Relaxed structures: P-3m1 MgBr2(0001) on P63/mmc MoTe2(0001)

12 cells of MgBr2(0001) on 13 of MoTe2(0001), with [1-100] along [7-5-20]; the film is strained by −3.5% and −3.5% in the plane and +2.8% along its normal. The learned potential PET-MAD placed the film on the substrate, for up to three pairs of terminations. DFT then relaxed up to 6 Å on each side of the interface, with the rest of the substrate held and the rest of the film rigid, and the same atoms of each slab alone.

The interface (72 Br, 36 Mg, 52 Mo and 104 Te atoms), relaxed in r2SCAN+rVV10:
264
Lattice="-3.5458 12.2831 0 -8.8645 -9.2123 0 0 0 57.6" pbc="T T F"
Te -8.87 -5.118 6.642
Te -5.324 -5.118 6.642
Te -10.642 -2.047 6.642
Te -7.097 -2.047 6.642
Te -3.551 -2.047 6.642
Te -8.87 1.024 6.642
Te -5.324 1.024 6.642
Te -1.778 1.024 6.642
Te -10.642 4.094 6.642
Te -7.097 4.094 6.642
Te -3.551 4.094 6.642
Te -5.324 7.165 6.642
Te -3.551 10.236 6.642
Mo -8.871 -7.164 8.432
Mo -7.099 -4.094 8.432
Mo -8.871 -1.023 8.432
Mo -5.326 -1.023 8.432
Mo -1.78 -1.023 8.432
Mo -10.644 2.048 8.432
Mo -7.099 2.048 8.432
Mo -3.553 2.048 8.432
Mo -8.872 5.119 8.432
Mo -5.326 5.119 8.432
Mo -1.78 5.119 8.432
Mo -7.099 8.19 8.432
Mo -3.553 8.19 8.432
Te -8.87 -5.118 10.226
Te -5.325 -5.118 10.226
Te -10.643 -2.047 10.226
Te -7.098 -2.047 10.226
Te -3.552 -2.047 10.226
Te -8.87 1.024 10.226
Te -5.325 1.023 10.226
Te -1.779 1.024 10.226
Te -10.643 4.094 10.226
Te -7.098 4.094 10.226
Te -3.552 4.094 10.226
Te -5.325 7.165 10.226
Te -3.552 10.236 10.226
Te -8.865 -7.165 13.704
Te -7.092 -4.094 13.704
Te -8.865 -1.024 13.704
Te -5.319 -1.024 13.704
Te -1.773 -1.024 13.704
Te -10.638 2.047 13.704
Te -7.092 2.047 13.704
Te -3.546 2.047 13.704
Te -8.865 5.118 13.704
Te -5.319 5.118 13.704
Te -1.773 5.118 13.704
Te -7.092 8.189 13.704
Te -3.546 8.189 13.704
Mo -8.865 -5.118 15.499
Mo -5.319 -5.118 15.499
Mo -10.637 -2.047 15.499
Mo -7.092 -2.047 15.499
Mo -3.546 -2.047 15.499
Mo -8.865 1.024 15.499
Mo -5.319 1.024 15.499
Mo -1.773 1.024 15.499
Mo -10.637 4.094 15.499
Mo -7.092 4.094 15.499
Mo -3.546 4.094 15.499
Mo -5.319 7.165 15.499
Mo -3.546 10.236 15.499
Te -8.865 -7.165 17.294
Te -7.092 -4.094 17.294
Te -8.865 -1.024 17.294
Te -5.319 -1.024 17.294
Te -1.773 -1.024 17.294
Te -10.638 2.047 17.294
Te -7.092 2.047 17.294
Te -3.546 2.047 17.294
Te -8.865 5.118 17.294
Te -5.319 5.118 17.294
Te -1.773 5.118 17.294
Te -7.092 8.189 17.294
Te -3.546 8.189 17.294
Te -8.865 -5.118 20.823
Te -5.319 -5.118 20.823
Te -10.637 -2.047 20.823
Te -7.092 -2.047 20.823
Te -3.546 -2.047 20.823
Te -8.865 1.024 20.823
Te -5.319 1.024 20.823
Te -1.773 1.024 20.823
Te -10.637 4.094 20.823
Te -7.092 4.094 20.823
Te -3.546 4.094 20.823
Te -5.319 7.165 20.823
Te -3.546 10.236 20.823
Mo -8.865 -7.165 22.619
Mo -7.092 -4.094 22.619
Mo -8.865 -1.024 22.619
Mo -5.319 -1.024 22.619
Mo -1.773 -1.024 22.619
Mo -10.638 2.047 22.619
Mo -7.092 2.047 22.619
Mo -3.546 2.047 22.619
Mo -8.865 5.118 22.619
Mo -5.319 5.118 22.619
Mo -1.773 5.118 22.619
Mo -7.092 8.189 22.619
Mo -3.546 8.189 22.619
Te -8.865 -5.118 24.414
Te -5.319 -5.118 24.414
Te -10.637 -2.047 24.414
Te -7.092 -2.047 24.414
Te -3.546 -2.047 24.414
Te -8.865 1.024 24.414
Te -5.319 1.024 24.414
Te -1.773 1.024 24.414
Te -10.637 4.094 24.414
Te -7.092 4.094 24.414
Te -3.546 4.094 24.414
Te -5.319 7.165 24.414
Te -3.546 10.236 24.414
Te -8.857 -7.171 27.866
Te -7.076 -4.094 27.873
Te -8.854 -1.019 27.879
Te -5.319 -1.021 27.876
Te -1.776 -1.029 27.872
Te -10.633 2.04 27.877
Te -7.092 2.052 27.878
Te -3.549 2.054 27.867
Te -8.856 5.114 27.875
Te -5.315 5.129 27.874
Te -1.76 5.127 27.868
Te -7.087 8.189 27.877
Te -3.539 8.193 27.877
Mo -8.852 -5.121 29.654
Mo -5.308 -5.124 29.669
Mo -10.627 -2.039 29.667
Mo -7.085 -2.05 29.671
Mo -3.55 -2.047 29.669
Mo -8.859 1.025 29.675
Mo -5.319 1.029 29.666
Mo -1.776 1.024 29.653
Mo -10.63 4.087 29.663
Mo -7.081 4.099 29.67
Mo -3.537 4.107 29.656
Mo -5.312 7.174 29.671
Mo -3.547 10.238 29.669
Te -8.865 -7.173 31.436
Te -3.542 2.062 31.439
Te -1.753 5.119 31.441
Te -7.081 -4.107 31.453
Te -8.852 -1.025 31.465
Te -5.319 -1.016 31.461
Te -1.784 -1.017 31.451
Te -10.642 2.044 31.461
Te -7.086 2.056 31.463
Te -8.86 5.109 31.459
Te -5.303 5.13 31.457
Te -7.088 8.19 31.466
Te -3.537 8.194 31.462
Br -7.808 -3.138 35.138
Br -4.232 -2.121 35.117
Br -10.455 -0.581 35.124
Br -6.897 0.43 35.125
Br -9.552 3.012 35.131
Br -6.013 4.004 35.131
Br -8.681 6.592 35.117
Br -5.13 7.598 35.109
Br -4.223 11.198 35.141
Br -8.677 -6.71 35.174
Br -3.34 1.45 35.168
Br -2.486 5.033 35.163
Mg -9.272 -4.672 36.711
Mg -5.721 -3.652 36.664
Mg -8.384 -1.094 36.673
Mg -4.831 -0.083 36.681
Mg -1.279 0.95 36.715
Mg -11.031 1.468 36.676
Mg -7.489 2.482 36.674
Mg -3.951 3.502 36.705
Mg -10.145 5.054 36.686
Mg -6.607 6.068 36.657
Mg -3.069 7.095 36.675
Mg -5.715 9.649 36.662
Br -7.189 -5.18 38.233
Br -9.865 -2.619 38.232
Br -6.311 -1.611 38.218
Br -2.762 -0.599 38.232
Br -8.967 0.951 38.219
Br -5.43 1.963 38.232
Br -11.614 3.509 38.239
Br -8.077 4.537 38.217
Br -4.549 5.561 38.224
Br -7.195 8.115 38.206
Br -3.652 9.14 38.216
Br -1.881 2.998 38.258
Br -8.673 -6.728 41.526
Br -7.787 -3.145 41.526
Br -4.241 -2.122 41.526
Br -10.446 -0.586 41.526
Br -6.9 0.437 41.526
Br -3.354 1.461 41.526
Br -9.559 2.996 41.526
Br -6.014 4.02 41.526
Br -2.468 5.043 41.526
Br -8.673 6.579 41.526
Br -5.127 7.602 41.526
Br -4.241 11.185 41.526
Mg -9.265 -4.681 43.071
Mg -5.719 -3.657 43.071
Mg -8.378 -1.098 43.071
Mg -4.832 -0.075 43.071
Mg -1.287 0.949 43.071
Mg -11.038 1.461 43.071
Mg -7.492 2.484 43.071
Mg -3.946 3.508 43.071
Mg -10.151 5.043 43.071
Mg -6.605 6.067 43.071
Mg -3.06 7.09 43.071
Mg -5.719 9.649 43.071
Br -7.196 -5.192 44.615
Br -9.855 -2.633 44.615
Br -6.31 -1.61 44.615
Br -2.764 -0.586 44.615
Br -8.969 0.949 44.615
Br -5.423 1.973 44.615
Br -1.877 2.997 44.615
Br -11.628 3.508 44.615
Br -8.082 4.532 44.615
Br -4.537 5.556 44.615
Br -7.196 8.114 44.615
Br -3.65 9.138 44.615
Br -8.671 -6.726 47.924
Br -7.785 -3.144 47.924
Br -4.239 -2.12 47.924
Br -10.444 -0.585 47.924
Br -6.898 0.439 47.924
Br -3.353 1.463 47.924
Br -9.558 2.998 47.924
Br -6.012 4.022 47.924
Br -2.466 5.045 47.924
Br -8.671 6.581 47.924
Br -5.125 7.604 47.924
Br -4.239 11.187 47.924
Mg -9.263 -4.677 49.468
Mg -5.717 -3.653 49.468
Mg -8.377 -1.094 49.468
Mg -4.831 -0.07 49.468
Mg -1.285 0.953 49.468
Mg -11.036 1.465 49.468
Mg -7.49 2.488 49.468
Mg -3.944 3.512 49.468
Mg -10.149 5.047 49.468
Mg -6.604 6.071 49.468
Mg -3.058 7.095 49.468
Mg -5.717 9.654 49.468
Br -7.195 -5.19 51.02
Br -9.854 -2.631 51.02
Br -6.309 -1.608 51.02
Br -2.763 -0.584 51.02
Br -8.968 0.951 51.02
Br -5.422 1.975 51.02
Br -1.876 2.998 51.02
Br -11.627 3.51 51.02
Br -8.082 4.534 51.02
Br -4.536 5.557 51.02
Br -7.195 8.116 51.02
Br -3.649 9.14 51.02

The strained slab of P-3m1 MgBr2(0001) alone (72 Br and 36 Mg atoms), relaxed in r2SCAN+rVV10:
108
Lattice="-3.5458 12.2831 0 -8.8645 -9.2123 0 0 0 30.24" pbc="T T F"
Br -8.672 -6.728 7.179
Br -7.788 -3.144 7.178
Br -4.24 -2.122 7.178
Br -10.445 -0.586 7.178
Br -6.899 0.437 7.177
Br -3.353 1.462 7.179
Br -9.558 2.998 7.178
Br -6.013 4.02 7.177
Br -2.468 5.044 7.178
Br -8.674 6.58 7.178
Br -5.127 7.603 7.178
Br -4.241 11.187 7.178
Mg -9.265 -4.678 8.73
Mg -5.72 -3.653 8.729
Mg -8.378 -1.095 8.73
Mg -4.831 -0.072 8.728
Mg -1.286 0.952 8.731
Mg -11.038 1.464 8.728
Mg -7.491 2.487 8.727
Mg -3.946 3.511 8.731
Mg -10.151 5.046 8.73
Mg -6.606 6.069 8.728
Mg -3.058 7.093 8.728
Mg -5.718 9.652 8.73
Br -7.195 -5.192 10.271
Br -9.854 -2.634 10.273
Br -6.307 -1.609 10.272
Br -2.762 -0.586 10.273
Br -8.967 0.95 10.27
Br -5.422 1.971 10.272
Br -1.875 2.997 10.274
Br -11.627 3.508 10.273
Br -8.08 4.531 10.272
Br -4.536 5.556 10.272
Br -7.195 8.114 10.271
Br -3.648 9.137 10.271
Br -8.671 -6.73 13.569
Br -7.785 -3.147 13.569
Br -4.239 -2.123 13.569
Br -10.444 -0.588 13.569
Br -6.898 0.436 13.569
Br -3.353 1.459 13.569
Br -9.558 2.995 13.569
Br -6.012 4.018 13.569
Br -2.466 5.042 13.569
Br -8.671 6.577 13.569
Br -5.126 7.601 13.569
Br -4.239 11.183 13.569
Mg -9.263 -4.682 15.114
Mg -5.717 -3.659 15.114
Mg -8.377 -1.1 15.114
Mg -4.831 -0.076 15.114
Mg -1.285 0.947 15.114
Mg -11.036 1.459 15.114
Mg -7.49 2.483 15.114
Mg -3.944 3.506 15.114
Mg -10.15 5.042 15.114
Mg -6.604 6.065 15.114
Mg -3.058 7.089 15.114
Mg -5.717 9.648 15.114
Br -7.194 -5.194 16.658
Br -9.854 -2.635 16.658
Br -6.308 -1.611 16.658
Br -2.762 -0.588 16.658
Br -8.967 0.948 16.658
Br -5.421 1.971 16.658
Br -1.876 2.995 16.658
Br -11.627 3.507 16.658
Br -8.081 4.53 16.658
Br -4.535 5.554 16.658
Br -7.194 8.113 16.658
Br -3.649 9.136 16.658
Br -8.669 -6.728 19.966
Br -7.783 -3.145 19.966
Br -4.237 -2.122 19.966
Br -10.442 -0.586 19.966
Br -6.897 0.438 19.966
Br -3.351 1.461 19.966
Br -9.556 2.996 19.966
Br -6.01 4.02 19.966
Br -2.464 5.044 19.966
Br -8.669 6.579 19.966
Br -5.124 7.603 19.966
Br -4.237 11.185 19.966
Mg -9.261 -4.678 21.51
Mg -5.715 -3.655 21.51
Mg -8.375 -1.096 21.51
Mg -4.829 -0.072 21.51
Mg -1.283 0.952 21.51
Mg -11.034 1.463 21.51
Mg -7.488 2.487 21.51
Mg -3.943 3.51 21.51
Mg -10.148 5.046 21.51
Mg -6.602 6.069 21.51
Mg -3.056 7.093 21.51
Mg -5.715 9.652 21.51
Br -7.193 -5.192 23.063
Br -9.853 -2.633 23.063
Br -6.307 -1.609 23.063
Br -2.761 -0.586 23.063
Br -8.966 0.95 23.063
Br -5.42 1.973 23.063
Br -1.875 2.997 23.063
Br -11.626 3.509 23.063
Br -8.08 4.532 23.063
Br -4.534 5.556 23.063
Br -7.193 8.115 23.063
Br -3.647 9.138 23.063
